Relaxed structures: P6/mmm SrPd5(0001) on Fm-3m CaF2(110)

4 cells of SrPd5(0001) on 5 of CaF2(110), with [11-20] along [001]; the film is strained by +2.8% and +0.7% in the plane and −1.3% along its normal. The learned potential PET-MAD placed the film on the substrate, for up to three pairs of terminations. DFT then relaxed up to 6 Å on each side of the interface, with the rest of the substrate held and the rest of the film rigid, and the same atoms of each slab alone.

The interface (50 Ca, 100 F, 60 Pd and 12 Sr atoms), relaxed in r2SCAN+rVV10:
222
Lattice="0 5.4269 0 -19.1868 0 0 0 0 44.8" pbc="T T F"
F -19.184 1.426 7.151
F -15.347 1.426 7.151
F -11.509 1.426 7.151
F -7.672 1.426 7.151
F -3.835 1.426 7.151
F -19.183 4 7.159
F -15.346 4 7.159
F -11.509 4 7.159
F -7.671 4 7.159
F -3.834 4 7.159
Ca -17.265 2.713 7.339
Ca -13.428 2.713 7.339
Ca -9.591 2.713 7.339
Ca -5.753 2.713 7.339
Ca -1.916 2.713 7.339
Ca -15.348 0 9.01
Ca -11.511 0 9.01
Ca -7.673 0 9.01
Ca -3.836 0 9.01
Ca 0.001 0 9.01
F -17.266 1.349 9.114
F -13.429 1.349 9.114
F -9.592 1.349 9.114
F -5.754 1.349 9.114
F -1.917 1.349 9.114
F -17.266 4.078 9.115
F -13.428 4.078 9.115
F -9.591 4.078 9.115
F -5.754 4.078 9.115
F -1.916 4.078 9.115
F -15.348 1.355 10.997
F -11.511 1.355 10.997
F -7.673 1.355 10.997
F -3.836 1.355 10.997
F 0.001 1.355 10.997
Ca -17.267 2.713 11.033
Ca -13.43 2.713 11.033
Ca -9.593 2.713 11.033
Ca -5.755 2.713 11.033
Ca -1.918 2.713 11.033
F -15.348 4.071 10.998
F -11.511 4.071 10.998
F -7.674 4.071 10.998
F -3.836 4.071 10.998
F 0.001 4.071 10.998
Ca -15.35 0 12.927
Ca -11.512 0 12.927
Ca -7.675 0 12.927
Ca -3.837 0 12.927
Ca 0 0 12.927
F -17.268 1.357 12.927
F -13.431 1.357 12.927
F -9.593 1.357 12.927
F -5.756 1.357 12.927
F -1.919 1.357 12.927
F -17.268 4.07 12.927
F -13.431 4.07 12.927
F -9.593 4.07 12.927
F -5.756 4.07 12.927
F -1.919 4.07 12.927
F -15.35 1.357 14.845
F -11.512 1.357 14.845
F -7.675 1.357 14.845
F -3.837 1.357 14.845
F 0 1.357 14.845
Ca -17.268 2.713 14.845
Ca -13.431 2.713 14.845
Ca -9.593 2.713 14.845
Ca -5.756 2.713 14.845
Ca -1.919 2.713 14.845
F -15.35 4.07 14.845
F -11.512 4.07 14.845
F -7.675 4.07 14.845
F -3.837 4.07 14.845
F 0 4.07 14.845
Ca -15.35 0 16.764
Ca -11.512 0 16.764
Ca -7.675 0 16.764
Ca -3.837 0 16.764
Ca 0 0 16.764
F -17.268 1.357 16.764
F -13.431 1.357 16.764
F -9.593 1.357 16.764
F -5.756 1.357 16.764
F -1.919 1.357 16.764
F -17.268 4.07 16.764
F -13.431 4.07 16.764
F -9.593 4.07 16.764
F -5.756 4.07 16.764
F -1.919 4.07 16.764
F -15.35 1.357 18.683
F -11.512 1.357 18.683
F -7.675 1.357 18.683
F -3.837 1.357 18.683
F 0 1.357 18.683
Ca -17.268 2.713 18.683
Ca -13.431 2.713 18.683
Ca -9.593 2.713 18.683
Ca -5.756 2.713 18.683
Ca -1.919 2.713 18.683
F -15.35 4.07 18.683
F -11.512 4.07 18.683
F -7.675 4.07 18.683
F -3.837 4.07 18.683
F 0 4.07 18.683
Ca -15.343 0.003 20.555
Ca -11.514 0.001 20.591
Ca -7.675 0 20.602
Ca -3.836 0 20.591
F -17.272 1.352 20.576
F -13.423 1.363 20.612
F -9.599 1.352 20.594
F -1.921 1.354 20.587
F -17.264 4.076 20.576
F -13.428 4.074 20.587
F -5.75 4.075 20.594
F -1.927 4.065 20.612
Ca -0.007 5.425 20.555
F -5.75 1.365 20.654
F -9.599 4.062 20.654
F -15.368 1.407 22.44
F -19.168 4.021 22.44
F -11.497 1.34 22.514
F -0.006 1.326 22.452
F -7.746 1.37 22.525
F -3.749 1.394 22.532
Ca -17.268 2.714 22.506
F -11.6 4.035 22.532
F -15.344 4.103 22.452
F -7.603 4.059 22.525
F -3.853 4.089 22.515
Ca -13.465 2.722 22.572
Ca -9.615 2.7 22.599
Ca -5.734 2.729 22.6
Ca -1.885 2.707 22.572
Ca -7.675 0.001 24.339
Ca -15.413 0.094 24.254
Ca -3.771 0.063 24.342
F -5.765 1.276 24.337
F -9.585 4.154 24.335
Ca -19.123 5.335 24.254
Ca -11.579 5.367 24.341
F -17.318 1.338 24.366
F -13.448 1.278 24.361
F -17.218 4.092 24.366
F -1.901 4.152 24.361
F -9.713 1.337 24.638
F -1.645 1.376 24.621
F -13.703 4.056 24.621
F -5.636 4.095 24.64
Pd -13.154 1.204 26.773
Pd -6.743 1.219 26.844
Pd -16.603 1.292 26.777
Pd -17.924 4.147 26.777
Pd -8.603 4.221 26.846
Pd -2.195 4.232 26.773
Pd -3.793 1.261 26.919
Pd -11.549 4.183 26.921
Sr -9.975 1.493 27.164
Sr -0.622 1.534 27.21
Sr -14.721 3.905 27.212
Sr -5.371 3.947 27.168
Pd -17.266 0.006 29.039
Pd -7.672 0.007 29.048
Pd -14.884 1.316 28.954
Pd -17.266 2.72 29.019
Pd -12.465 2.684 29.008
Pd -7.673 2.72 28.979
Pd -2.879 2.755 29.009
Pd -0.461 4.124 28.952
Pd -2.853 0.015 29.071
Pd -5.28 1.338 29.13
Pd -10.064 4.102 29.132
Pd -12.493 5.425 29.072
Pd -16.443 1.374 31.173
Pd -13.31 1.383 31.174
Pd -6.91 1.391 31.189
Pd -3.636 1.397 31.194
Pd -11.709 4.042 31.194
Pd -8.434 4.049 31.189
Pd -18.09 4.067 31.173
Pd -2.035 4.059 31.173
Sr -10.09 1.343 31.282
Sr -0.454 1.355 31.271
Sr -14.891 4.085 31.271
Sr -5.254 4.097 31.282
Pd -17.262 0.004 33.335
Pd -12.472 0.005 33.333
Pd -7.668 0.004 33.335
Pd -2.878 0.005 33.333
Pd -14.868 1.364 33.34
Pd -5.274 1.364 33.34
Pd -17.268 2.719 33.333
Pd -12.465 2.718 33.335
Pd -7.675 2.719 33.333
Pd -2.872 2.718 33.335
Pd -10.071 4.077 33.34
Pd -0.477 4.077 33.34
Pd -16.47 1.367 35.466
Pd -13.26 1.367 35.466
Pd -6.876 1.367 35.466
Pd -3.667 1.367 35.466
Pd -18.057 4.08 35.466
Pd -11.673 4.08 35.466
Pd -8.463 4.08 35.466
Pd -2.079 4.08 35.466
Sr -10.068 1.367 35.581
Sr -0.475 1.367 35.581
Sr -14.865 4.08 35.581
Sr -5.272 4.08 35.581
Pd -17.263 0.009 37.634
Pd -12.477 0.009 37.633
Pd -7.67 0.009 37.634
Pd -2.883 0.009 37.633
Pd -14.87 1.371 37.613
Pd -5.277 1.371 37.613
Pd -17.273 2.722 37.633
Pd -12.466 2.723 37.634
Pd -7.68 2.722 37.633
Pd -2.873 2.723 37.634
Pd -10.073 4.085 37.613
Pd -0.48 4.085 37.613

The strained slab of P6/mmm SrPd5(0001) alone (60 Pd and 12 Sr atoms), relaxed in r2SCAN+rVV10:
72
Lattice="0 5.4269 0 -19.1868 0 0 0 0 24" pbc="T T F"
Pd -16.495 1.369 6.598
Pd -13.239 1.368 6.598
Pd -6.902 1.369 6.598
Pd -3.646 1.368 6.598
Pd -18.036 4.081 6.598
Pd -11.698 4.082 6.598
Pd -8.443 4.081 6.598
Pd -2.105 4.082 6.598
Sr -10.071 1.368 6.96
Sr -0.477 1.368 6.96
Sr -14.867 4.081 6.96
Sr -5.274 4.081 6.96
Pd -17.265 0.011 8.797
Pd -12.469 0.011 8.797
Pd -7.672 0.011 8.797
Pd -2.876 0.011 8.797
Pd -14.867 1.368 8.785
Pd -5.274 1.368 8.785
Pd -17.266 2.724 8.797
Pd -12.469 2.724 8.797
Pd -7.672 2.724 8.797
Pd -2.875 2.724 8.797
Pd -10.071 4.081 8.785
Pd -0.477 4.081 8.785
Pd -16.461 1.367 10.938
Pd -13.274 1.368 10.938
Pd -6.868 1.367 10.938
Pd -3.68 1.368 10.938
Pd -18.07 4.082 10.938
Pd -11.665 4.08 10.938
Pd -8.477 4.082 10.938
Pd -2.071 4.08 10.938
Sr -10.071 1.367 11.034
Sr -0.477 1.367 11.034
Sr -14.867 4.08 11.034
Sr -5.274 4.08 11.034
Pd -17.262 0.008 13.086
Pd -12.472 0.009 13.084
Pd -7.668 0.008 13.086
Pd -2.879 0.009 13.084
Pd -14.868 1.367 13.091
Pd -5.274 1.367 13.091
Pd -17.269 2.722 13.084
Pd -12.465 2.721 13.086
Pd -7.675 2.722 13.084
Pd -2.872 2.721 13.086
Pd -10.071 4.08 13.091
Pd -0.478 4.08 13.091
Pd -16.47 1.37 15.217
Pd -13.26 1.37 15.217
Pd -6.876 1.37 15.217
Pd -3.667 1.37 15.217
Pd -18.057 4.083 15.217
Pd -11.673 4.083 15.217
Pd -8.463 4.083 15.217
Pd -2.079 4.083 15.217
Sr -10.069 1.37 15.332
Sr -0.475 1.37 15.332
Sr -14.865 4.083 15.332
Sr -5.272 4.083 15.332
Pd -17.264 0.013 17.385
Pd -12.477 0.012 17.384
Pd -7.67 0.013 17.385
Pd -2.883 0.012 17.384
Pd -14.87 1.374 17.364
Pd -5.277 1.374 17.364
Pd -17.274 2.725 17.384
Pd -12.467 2.726 17.385
Pd -7.68 2.725 17.384
Pd -2.873 2.726 17.385
Pd -10.074 4.088 17.364
Pd -0.48 4.088 17.364

The interface (50 Ca, 100 F, 60 Pd and 12 Sr atoms), relaxed in r2SCAN+rVV10:
222
Lattice="0 5.4269 0 -19.1868 0 0 0 0 44.8" pbc="T T F"
F -19.184 1.426 7.163
F -15.347 1.426 7.163
F -11.509 1.426 7.163
F -7.672 1.426 7.163
F -3.835 1.426 7.163
F -19.183 4 7.171
F -15.346 4 7.171
F -11.509 4 7.171
F -7.671 4 7.171
F -3.834 4 7.171
Ca -17.265 2.713 7.351
Ca -13.428 2.713 7.351
Ca -9.591 2.713 7.351
Ca -5.753 2.713 7.351
Ca -1.916 2.713 7.351
Ca -15.348 0 9.023
Ca -11.511 0 9.023
Ca -7.673 0 9.023
Ca -3.836 0 9.023
Ca 0.001 0 9.023
F -17.266 1.349 9.126
F -13.429 1.349 9.126
F -9.592 1.349 9.126
F -5.754 1.349 9.126
F -1.917 1.349 9.126
F -17.266 4.078 9.127
F -13.428 4.078 9.127
F -9.591 4.078 9.127
F -5.754 4.078 9.127
F -1.916 4.078 9.127
F -15.348 1.355 11.009
F -11.511 1.355 11.009
F -7.673 1.355 11.009
F -3.836 1.355 11.009
F 0.001 1.355 11.009
Ca -17.267 2.713 11.045
Ca -13.43 2.713 11.045
Ca -9.593 2.713 11.045
Ca -5.755 2.713 11.045
Ca -1.918 2.713 11.045
F -15.348 4.071 11.01
F -11.511 4.071 11.01
F -7.674 4.071 11.01
F -3.836 4.071 11.01
F 0.001 4.071 11.01
Ca -15.35 0 12.939
Ca -11.512 0 12.939
Ca -7.675 0 12.939
Ca -3.837 0 12.939
Ca 0 0 12.939
F -17.268 1.357 12.939
F -13.431 1.357 12.939
F -9.593 1.357 12.939
F -5.756 1.357 12.939
F -1.919 1.357 12.939
F -17.268 4.07 12.939
F -13.431 4.07 12.939
F -9.593 4.07 12.939
F -5.756 4.07 12.939
F -1.919 4.07 12.939
F -15.35 1.357 14.858
F -11.512 1.357 14.858
F -7.675 1.357 14.858
F -3.837 1.357 14.858
F 0 1.357 14.858
Ca -17.268 2.713 14.858
Ca -13.431 2.713 14.858
Ca -9.593 2.713 14.858
Ca -5.756 2.713 14.858
Ca -1.919 2.713 14.858
F -15.35 4.07 14.858
F -11.512 4.07 14.858
F -7.675 4.07 14.858
F -3.837 4.07 14.858
F 0 4.07 14.858
Ca -15.35 0 16.776
Ca -11.512 0 16.776
Ca -7.675 0 16.776
Ca -3.837 0 16.776
Ca 0 0 16.776
F -17.268 1.357 16.776
F -13.431 1.357 16.776
F -9.593 1.357 16.776
F -5.756 1.357 16.776
F -1.919 1.357 16.776
F -17.268 4.07 16.776
F -13.431 4.07 16.776
F -9.593 4.07 16.776
F -5.756 4.07 16.776
F -1.919 4.07 16.776
F -15.35 1.357 18.695
F -11.512 1.357 18.695
F -7.675 1.357 18.695
F -3.837 1.357 18.695
F 0 1.357 18.695
Ca -17.268 2.713 18.695
Ca -13.431 2.713 18.695
Ca -9.593 2.713 18.695
Ca -5.756 2.713 18.695
Ca -1.919 2.713 18.695
F -15.35 4.07 18.695
F -11.512 4.07 18.695
F -7.675 4.07 18.695
F -3.837 4.07 18.695
F 0 4.07 18.695
Ca -15.348 0.019 20.581
Ca -11.513 0 20.591
Ca -0.002 0.013 20.576
F -9.592 1.345 20.623
F -5.758 1.343 20.62
F -17.26 1.373 20.615
F -13.417 1.369 20.597
F -1.943 1.359 20.608
F -5.757 4.049 20.64
F -17.272 4.092 20.587
F -13.429 4.083 20.614
F -9.585 4.055 20.62
F -1.928 4.072 20.618
Ca -7.675 5.41 20.6
Ca -3.84 5.421 20.607
F -0.019 1.417 22.441
F -7.672 1.331 22.525
F -3.842 1.331 22.539
F -15.299 1.417 22.474
F -11.546 1.352 22.512
F -7.686 4.026 22.539
F -19.178 4.101 22.484
F -15.379 4.11 22.483
F -11.491 4.06 22.499
F -3.838 4.051 22.548
Ca -9.611 2.675 22.581
Ca -5.748 2.67 22.591
Ca -1.92 2.722 22.571
Ca -17.265 2.759 22.555
Ca -13.431 2.756 22.564
Ca -19.161 0.079 24.255
Ca -15.36 0.081 24.287
F -17.267 1.351 24.312
Ca -11.574 5.407 24.335
Ca -7.707 5.38 24.34
F -9.622 1.233 24.416
F -1.925 1.316 24.413
F -13.475 4.197 24.358
Ca -3.772 5.385 24.393
F -5.753 1.22 24.46
F -13.385 1.43 24.528
F -9.663 4.022 24.497
F -5.737 4.023 24.492
F -1.845 4.097 24.465
F -17.267 4.18 24.473
Pd -12.729 2.132 26.765
Pd -10.256 3.573 26.77
Pd -5.552 3.599 26.789
Pd -0.86 3.565 26.807
Pd -17.557 4.749 26.833
Pd -10.214 0.901 26.905
Pd -5.608 0.899 26.866
Pd -3.187 2.19 26.901
Pd -15.134 3.502 26.883
Pd -0.786 0.821 27.027
Pd -15.161 0.796 27.091
Pd -7.918 4.911 27.168
Sr -17.542 2.081 28.84
Sr -12.793 5.003 28.848
Sr -3.09 5.001 28.927
Sr -7.96 2.211 28.986
Pd -11.216 2.34 28.975
Pd -4.79 2.307 29.024
Pd -19.056 4.772 29.034
Pd -14.22 2.331 29.064
Pd -1.56 2.347 29.064
Pd -16.043 4.755 29.073
Pd -9.755 4.89 29.06
Pd -6.114 4.933 29.059
Pd -15.137 0.848 31.123
Pd -0.746 0.852 31.126
Pd -7.948 4.946 31.102
Pd -10.361 0.879 31.155
Pd -5.539 0.883 31.187
Pd -12.726 2.21 31.2
Pd -3.153 2.225 31.17
Pd -15.137 3.559 31.209
Pd -10.356 3.568 31.205
Pd -5.544 3.581 31.213
Pd -0.742 3.571 31.215
Pd -17.546 4.92 31.208
Sr -17.539 2.216 33.242
Sr -7.945 2.216 33.242
Sr -12.742 4.93 33.242
Sr -3.149 4.93 33.242
Pd -14.336 2.218 33.328
Pd -11.147 2.217 33.328
Pd -4.743 2.218 33.328
Pd -1.554 2.217 33.328
Pd -19.133 4.932 33.328
Pd -15.944 4.93 33.328
Pd -9.54 4.932 33.328
Pd -6.351 4.93 33.328
Pd -15.137 0.86 35.467
Pd -10.342 0.862 35.468
Pd -5.543 0.86 35.467
Pd -0.748 0.862 35.468
Pd -12.741 2.216 35.477
Pd -3.148 2.216 35.477
Pd -15.138 3.575 35.468
Pd -10.34 3.574 35.467
Pd -5.545 3.575 35.468
Pd -0.747 3.574 35.467
Pd -17.538 4.93 35.477
Pd -7.944 4.93 35.477
Sr -17.54 2.22 37.316
Sr -7.946 2.22 37.316
Sr -12.743 4.933 37.316
Sr -3.15 4.933 37.316
Pd -14.366 2.22 37.65
Pd -4.773 2.22 37.65
Pd -19.163 4.933 37.65
Pd -9.569 4.933 37.65
Pd -11.12 2.222 37.651
Pd -1.526 2.222 37.651
Pd -15.917 4.936 37.651
Pd -6.323 4.936 37.651

The strained slab of P6/mmm SrPd5(0001) alone (60 Pd and 12 Sr atoms), relaxed in r2SCAN+rVV10:
72
Lattice="0 5.4269 0 -19.1868 0 0 0 0 24" pbc="T T F"
Pd -15.156 0.886 6.635
Pd -10.353 0.885 6.636
Pd -5.562 0.886 6.635
Pd -0.759 0.885 6.636
Pd -15.15 3.599 6.636
Pd -10.359 3.599 6.635
Pd -5.556 3.599 6.636
Pd -0.766 3.599 6.635
Pd -12.754 2.238 6.658
Pd -3.161 2.238 6.658
Pd -17.551 4.951 6.658
Pd -7.957 4.951 6.658
Sr -17.551 2.24 8.605
Sr -7.958 2.24 8.605
Sr -12.754 4.954 8.605
Sr -3.161 4.954 8.605
Pd -14.363 2.24 8.79
Pd -11.145 2.24 8.79
Pd -4.769 2.24 8.79
Pd -1.552 2.24 8.79
Pd -19.159 4.953 8.79
Pd -15.942 4.953 8.79
Pd -9.566 4.953 8.79
Pd -6.349 4.953 8.79
Pd -15.153 0.882 10.916
Pd -10.357 0.882 10.915
Pd -5.559 0.882 10.916
Pd -0.763 0.882 10.915
Pd -12.754 2.24 10.907
Pd -3.161 2.24 10.907
Pd -15.153 3.596 10.915
Pd -10.356 3.596 10.916
Pd -5.56 3.596 10.915
Pd -0.762 3.596 10.916
Pd -17.551 4.953 10.907
Pd -7.958 4.953 10.907
Sr -17.551 2.237 12.977
Sr -7.958 2.237 12.977
Sr -12.755 4.951 12.977
Sr -3.161 4.951 12.977
Pd -14.349 2.239 13.062
Pd -11.16 2.238 13.062
Pd -4.755 2.239 13.062
Pd -1.566 2.238 13.062
Pd -19.146 4.953 13.062
Pd -15.957 4.952 13.062
Pd -9.552 4.953 13.062
Pd -6.363 4.952 13.062
Pd -15.149 0.881 15.201
Pd -10.354 0.883 15.203
Pd -5.556 0.881 15.201
Pd -0.761 0.883 15.203
Pd -12.754 2.238 15.212
Pd -3.16 2.238 15.212
Pd -15.151 3.596 15.203
Pd -10.353 3.595 15.201
Pd -5.558 3.596 15.203
Pd -0.759 3.595 15.201
Pd -17.55 4.951 15.212
Pd -7.957 4.951 15.212
Sr -17.552 2.241 17.05
Sr -7.959 2.241 17.05
Sr -12.755 4.955 17.05
Sr -3.162 4.955 17.05
Pd -14.379 2.241 17.384
Pd -11.133 2.243 17.385
Pd -4.785 2.241 17.384
Pd -1.539 2.243 17.385
Pd -19.175 4.954 17.384
Pd -15.929 4.957 17.385
Pd -9.582 4.954 17.384
Pd -6.336 4.957 17.385
